Relaxed point defects in CeNa2O3 (C2/m)

Each is one defect in a periodic cell, named by the atoms that it adds and removes. Nearby atoms may have rearranged, and its site needn't be the most stable one. Unless it was free, the lattice is the bulk crystal's, which may come from another functional.

One Na vacancy (Ce10Na19O30, charge -1), loosely relaxed in r2SCAN:
59
Lattice="8.0284 0 -5.5111 -7.0187 5.1911 -5.4274 7.0187 5.1911 5.4274" pbc="T T T"
O 1.845 5.205 -9.71
Na 2.969 3.561 -8.211
Na 0.002 5.173 -8.205
Na 3.014 6.829 -8.197
O -1.837 5.203 -6.696
O 4.188 5.199 -6.714
O 0.91 7.069 -6.655
O 0.963 3.426 -6.571
Ce 8.015 1.749 -5.507
Ce -0.989 3.448 -5.511
Ce 4.995 3.42 -5.537
Na 8.009 5.207 -5.451
Ce -0.99 6.936 -5.472
Ce 8.01 8.64 -5.466
Na -4.011 5.198 -5.449
Na 2.02 5.191 -5.445
Ce 5.049 6.917 -5.437
O 5.797 5.092 -4.353
O 9.204 7.094 -4.361
O 6.062 8.621 -4.403
O 6.116 1.875 -4.322
O -2.88 3.336 -4.266
O 3.103 3.257 -4.311
O 9.123 3.327 -4.325
O -2.909 7.081 -4.27
O -0.191 5.2 -4.245
O 3.127 7.041 -4.247
Na 4.015 1.637 -2.779
Na 1.004 3.547 -2.754
Na 7.019 3.652 -2.776
Na 9.967 5.225 -2.816
Na 4.06 8.751 -2.768
Na -2.013 5.181 -2.734
Na 4.068 5.215 -2.742
Na 0.983 6.815 -2.71
O 10.914 7.041 -1.305
O 1.907 1.888 -1.198
O -1.094 3.29 -1.216
O 4.922 3.328 -1.225
O 10.942 3.259 -1.24
O 8.245 5.094 -1.199
O 2.175 5.182 -1.241
O -1.087 7.052 -1.163
O 4.841 7.092 -1.193
O 1.876 8.527 -1.201
Na 6.035 5.208 -0.1
Na 12.024 5.192 -0.107
Ce 8.997 6.914 -0.112
Ce 9.053 3.425 -0.016
Ce 3.006 3.473 -0.02
Ce 3.01 6.954 -0.019
O 7.104 7.054 1.123
O 7.111 3.289 1.173
O 3.839 5.18 1.201
O 9.859 5.2 1.166
Na 5.011 3.547 2.717
Na 8.029 5.175 2.694
Na 5.035 6.813 2.668
O 6.207 5.2 4.206

One Ce vacancy (Ce9Na20O30, charge -4), loosely relaxed in r2SCAN:
59
Lattice="8.0284 0 -5.5111 -7.0187 5.1911 -5.4274 7.0187 5.1911 5.4274" pbc="T T T"
O 1.98 4.97 -9.566
Na -0.001 5.383 -8.354
Na 2.867 6.787 -8.3
Na 3.08 3.506 -8.198
O -1.817 5.164 -6.709
O 4.191 5.216 -6.664
O 0.915 7.076 -6.696
O 0.925 3.276 -6.632
Ce 5.254 3.339 -5.511
Ce -1.001 3.446 -5.473
Na 2.056 5.172 -5.478
Ce 5.072 6.894 -5.486
Ce -1.062 6.953 -5.51
Na -4.08 5.211 -5.448
O -2.892 3.297 -4.289
O 3.123 3.335 -4.347
O -0.187 5.215 -4.289
O 3.094 7.067 -4.283
O 9.14 7.07 -4.342
O 6.076 8.524 -4.278
O 5.931 5.198 -4.23
O -2.92 7 -4.242
O 5.853 1.871 -4.137
O 9.252 3.553 -4.143
Na 7.22 3.456 -2.958
Na 4.016 1.697 -2.757
Na 4.02 5.054 -2.759
Na 10.091 5.22 -2.773
Na 7.103 6.845 -2.81
Na 4.017 8.746 -2.758
Na -2.056 5.221 -2.739
Na 0.93 6.847 -2.704
Na 0.817 3.457 -2.561
O 2.181 1.873 -1.376
O -1.215 3.553 -1.371
O 2.107 5.198 -1.291
O 10.955 7.001 -1.275
O 4.913 3.334 -1.168
O 10.926 3.299 -1.227
O 8.221 5.215 -1.226
O -1.107 7.069 -1.173
O 4.938 7.067 -1.23
O 1.959 8.523 -1.236
Na 12.116 5.213 -0.073
Ce 2.782 3.343 -0.007
Ce 9.038 3.449 -0.042
Na 0.009 5.194 -0.007
Na 5.978 5.171 -0.035
Ce 2.96 6.888 -0.027
Ce 9.099 6.951 -0.004
Ce 0.002 8.875 -0.002
O 7.11 3.276 1.118
O 3.844 5.214 1.151
O 9.852 5.164 1.196
O 7.121 7.075 1.18
Na 4.952 3.504 2.684
Na 8.033 5.386 2.842
Na 5.167 6.787 2.787
O 6.054 4.968 4.05

One interstitial O atom (Ce10Na20O31, charge -2), loosely relaxed in r2SCAN:
61
Lattice="8.0284 0 -5.5111 -7.0187 5.1911 -5.4274 7.0187 5.1911 5.4274" pbc="T T T"
O 1.833 5.214 -9.678
Na 3.073 6.821 -8.269
Na 3.035 3.56 -8.18
Na 0 5.311 -8.132
O 0.988 3.24 -6.764
O -1.877 5.189 -6.665
O 4.207 5.18 -6.667
O 0.924 7.047 -6.647
O 6.958 6.994 -6.226
Ce -0.978 3.451 -5.579
Ce 5.016 3.449 -5.463
Na -4.039 5.173 -5.506
Na 2.028 5.178 -5.531
Na 8.044 5.167 -5.462
Ce 5.004 6.932 -5.368
Ce 8.017 8.656 -5.393
Ce -1.015 6.943 -5.199
O 9.064 3.339 -4.364
O 0.032 4.883 -4.442
O 6.124 1.871 -4.289
O -2.896 3.295 -4.261
O 3.122 3.295 -4.278
O 5.819 5.14 -4.185
O 3.094 7.075 -4.247
O 9.189 7.091 -4.246
O 6.074 8.574 -4.194
O -1.013 6.96 -3.264
Na 1.001 3.529 -2.833
Na 10.054 5.229 -2.836
Na 7.089 6.779 -2.793
Na 4.007 8.801 -2.776
Na 4.068 1.618 -2.727
Na 6.959 3.512 -2.713
Na -1.95 5.042 -2.697
Na 4.007 5.188 -2.719
Na 1.128 6.877 -2.738
O 8.264 5.24 -1.393
O 1.788 1.888 -1.321
O 11.019 3.289 -1.273
O 2.145 5.237 -1.256
O 4.879 7.04 -1.277
O 10.981 7.077 -1.252
O -1.129 3.308 -1.198
O 4.909 3.344 -1.205
O 1.883 8.522 -1.161
Ce 9.033 3.461 -0.157
Ce 2.983 3.452 -0.104
Na 6 5.219 -0.088
Ce 9.032 6.911 -0.067
Ce 0.002 1.747 -0.016
Na 12.042 5.2 -0.037
Ce 3.009 6.948 -0.004
O 7.293 3.658 0.947
O 3.698 1.848 0.984
O 9.924 5.218 1.122
O 7.108 7.019 1.079
O 3.827 5.213 1.192
Na 7.975 5.183 2.624
Na 5.018 6.826 2.681
Na 4.886 3.571 2.787
O 6.154 5.172 4.249

One interstitial Na atom (Ce10Na21O30, charge +1), loosely relaxed in r2SCAN:
61
Lattice="8.0284 0 -5.5111 -7.0187 5.1911 -5.4274 7.0187 5.1911 5.4274" pbc="T T T"
O 1.817 5.193 -9.748
Na 2.937 3.586 -8.183
Na -0.013 5.198 -8.223
Na 2.942 6.803 -8.188
O 0.908 3.306 -6.659
O -1.825 5.194 -6.674
O 4.185 5.196 -6.658
O 0.913 7.082 -6.66
Ce -1.008 3.459 -5.469
Na 1.987 5.192 -5.476
Ce -1 6.928 -5.469
Ce 5.001 3.467 -5.425
Ce 5.008 6.922 -5.425
Na -3.981 5.193 -5.327
O 6.131 1.866 -4.316
O -2.92 3.334 -4.259
O 3.086 3.317 -4.262
O 9.127 3.3 -4.334
O -0.179 5.19 -4.251
O -2.921 7.054 -4.261
O 3.088 7.069 -4.267
O 9.129 7.087 -4.334
O 6.129 8.522 -4.312
O 5.846 5.193 -4.219
Na 4.098 1.659 -2.77
Na 7.132 3.506 -2.841
Na 3.891 5.194 -2.815
Na 10.015 5.196 -2.809
Na 7.126 6.882 -2.841
Na 4.096 8.73 -2.774
Na 1.004 3.554 -2.741
Na -1.99 5.192 -2.678
Na 1.005 6.828 -2.743
O 8.224 5.195 -1.293
O 1.925 1.884 -1.192
O -1.13 3.331 -1.16
O 4.895 3.285 -1.237
O 10.932 3.278 -1.239
O 2.183 5.194 -1.203
O -1.128 7.054 -1.163
O 4.899 7.103 -1.242
O 10.933 7.107 -1.239
O 1.92 8.503 -1.194
Na 6.006 5.193 -0.662
Na 12.031 5.192 -0.05
Ce -0.006 1.739 -0.029
Ce 3.013 3.448 -0.01
Ce 9.034 3.456 -0.043
Na 0.005 5.194 -0.018
Ce 3.017 6.944 -0.012
Ce 9.038 6.933 -0.044
Ce -0.011 8.644 -0.027
O 7.113 3.32 1.131
O 7.114 7.071 1.128
O 3.903 5.194 1.226
O 9.899 5.194 1.156
Na 6.149 5.196 1.864
Na 4.717 3.305 2.834
Na 4.716 7.082 2.835
Na 8.517 5.193 2.963
O 6.226 5.193 4.126

One interstitial Ce atom (Ce11Na20O30, charge +4), loosely relaxed in r2SCAN:
61
Lattice="8.0284 0 -5.5111 -7.0187 5.1911 -5.4274 7.0187 5.1911 5.4274" pbc="T T T"
O 1.895 5.141 -9.774
Na 3.081 3.561 -8.22
Na 3.033 6.765 -8.229
Na 0.228 5.098 -8.14
O -1.826 5.146 -6.795
O 3.845 2.077 -6.687
O 0.928 3.28 -6.705
O 4.279 5.215 -6.671
O 1.023 7.071 -6.719
Ce -0.924 6.82 -5.666
Ce -0.972 3.405 -5.579
Ce 5.052 3.43 -5.474
Na -3.987 5.098 -5.471
Na 2.071 5.154 -5.488
Ce 5.06 6.854 -5.41
Ce 8.142 8.548 -5.415
O 9.177 3.192 -4.455
O -0.172 5.179 -4.382
O 9.187 6.944 -4.351
O 6.189 1.803 -4.346
O -2.858 3.242 -4.32
O 3.138 3.282 -4.278
O 5.932 5.154 -4.285
O 3.1 7.102 -4.323
O 6.274 8.354 -4.258
O -2.768 7.122 -4.197
Na 9.52 5.012 -3.171
Na 3.946 1.605 -2.768
Na 1.073 3.542 -2.841
Na 6.988 3.462 -2.817
Na -1.994 5.051 -2.799
Na 4.061 5.113 -2.755
Na 1.138 6.73 -2.804
Na 7.028 6.742 -2.746
Na 3.859 8.616 -2.645
Na 11.673 5.426 -1.777
O 11.2 3.274 -1.351
O 1.926 1.769 -1.258
O 4.928 3.232 -1.285
O 8.261 5.099 -1.286
O -1.085 7.125 -1.347
O -1.054 3.232 -1.204
O 2.226 5.128 -1.231
O 4.905 6.952 -1.222
O 1.941 8.39 -1.149
Ce 2.998 3.348 -0.173
Na 0.004 5.113 -0.194
Na 6.097 5.143 -0.18
Ce -0.006 1.658 -0.053
Ce 9.088 3.445 -0.099
Ce 9.044 6.936 -0.06
Ce 3.088 6.826 0.02
Na 12.155 5.027 0.734
O 9.899 5.111 1.118
O 7.154 7.059 1.084
O 6.973 3.265 1.207
O 3.943 4.949 1.412
Na 5.385 7.017 2.521
Ce 5.18 3.401 2.608
Na 8.152 5.177 2.694
O 6.051 4.98 4.009

Na in place of one Ce atom (Ce9Na21O30, charge -3), loosely relaxed in r2SCAN:
60
Lattice="8.0284 0 -5.5111 -7.0187 5.1911 -5.4274 7.0187 5.1911 5.4274" pbc="T T T"
O 1.926 5.061 -9.632
Na -0.004 5.316 -8.29
Na 2.931 6.798 -8.268
Na 3.043 3.545 -8.22
O 0.917 3.3 -6.658
O -1.825 5.177 -6.689
O 4.197 5.204 -6.68
O 0.913 7.068 -6.666
Ce -0.999 3.445 -5.476
Ce 5.189 3.378 -5.504
Na 2.045 5.177 -5.476
Ce -1.037 6.948 -5.476
Ce 5.06 6.902 -5.49
Na -4.06 5.211 -5.448
O -2.89 3.298 -4.279
O 3.115 3.319 -4.332
O -0.176 5.198 -4.269
O 3.103 7.065 -4.284
O 9.133 7.077 -4.339
O 6.078 8.511 -4.285
O 5.957 1.878 -4.207
O 9.199 3.447 -4.222
O 5.903 5.21 -4.236
O -2.897 7.022 -4.234
Na 7.145 3.492 -2.873
Na 4.018 1.687 -2.758
Na 4.019 5.11 -2.756
Na 10.053 5.179 -2.797
Na 7.071 6.837 -2.803
Na 4.016 8.744 -2.758
Na -2.017 5.177 -2.715
Na 0.965 6.838 -2.712
Na 0.896 3.493 -2.643
O 2.082 1.879 -1.307
O -1.162 3.449 -1.293
O 2.132 5.21 -1.277
O 10.933 7.024 -1.279
O 4.922 3.319 -1.18
O 10.927 3.299 -1.234
O 8.211 5.199 -1.244
O -1.099 7.077 -1.174
O 4.931 7.066 -1.23
O 1.957 8.511 -1.23
Na 12.096 5.211 -0.066
Na 0.008 1.74 -0.003
Ce 2.849 3.377 -0.009
Ce 9.035 3.444 -0.04
Na 0.004 5.174 -0.006
Na 5.989 5.178 -0.036
Ce 2.974 6.902 -0.023
Ce 9.072 6.949 -0.037
Ce 0.003 8.812 -0.001
O 7.119 3.302 1.144
O 3.837 5.203 1.168
O 9.86 5.177 1.175
O 7.121 7.069 1.152
Na 4.994 3.546 2.708
Na 8.038 5.312 2.773
Na 5.103 6.803 2.754
O 6.111 5.061 4.119

Ce in place of one Na atom (Ce11Na19O30, charge +3), loosely relaxed in r2SCAN:
60
Lattice="8.0284 0 -5.5111 -7.0187 5.1911 -5.4274 7.0187 5.1911 5.4274" pbc="T T T"
O 1.733 5.188 -9.618
Na 3.127 3.535 -8.261
Na 3.127 6.842 -8.263
Ce 0.005 5.19 -8.203
O 0.806 3.513 -6.779
O -1.721 5.189 -6.791
O 0.81 6.865 -6.78
O 4.211 5.189 -6.623
Na -4.009 5.189 -5.451
Ce 5.017 3.451 -5.45
Na 2.041 5.189 -5.419
Ce 5.018 6.925 -5.45
Ce -1.033 3.421 -5.325
Ce -1.027 6.956 -5.325
O 9.105 3.264 -4.391
O 9.107 7.114 -4.391
O 3.108 3.275 -4.311
O 5.839 5.188 -4.263
O 3.109 7.103 -4.311
O 6.224 1.672 -4.202
O -2.94 3.331 -4.239
O -0.19 5.187 -4.203
O -2.939 7.048 -4.242
O 6.222 8.706 -4.201
Na 1.094 3.584 -2.776
Na 7.027 3.558 -2.781
Na 9.997 5.191 -2.839
Na 1.094 6.793 -2.777
Na 7.029 6.82 -2.782
Na 3.906 1.653 -2.718
Na 4.057 5.19 -2.711
Na 3.905 8.725 -2.72
Na -1.998 5.19 -2.644
O 8.21 5.189 -1.293
O 1.943 1.857 -1.231
O -1.162 3.309 -1.179
O 4.944 3.267 -1.162
O 10.94 3.275 -1.243
O 2.201 5.19 -1.242
O -1.161 7.068 -1.179
O 4.945 7.111 -1.166
O 10.941 7.101 -1.243
O 1.941 8.52 -1.23
Ce 0.032 1.765 -0.148
Ce 9.031 3.454 -0.105
Na 12.007 5.188 -0.132
Ce 9.034 6.922 -0.104
Ce 0.03 8.613 -0.147
Ce 3.009 3.469 -0.022
Na -0.006 5.188 -0.025
Na 6.029 5.189 -0.02
Ce 3.014 6.911 -0.021
O 7.183 3.309 1.137
O 9.84 5.188 1.071
O 7.182 7.069 1.135
O 3.819 5.188 1.2
Na 8.019 5.188 2.6
Na 4.925 3.584 2.735
Na 4.928 6.794 2.734
O 6.211 5.189 4.158
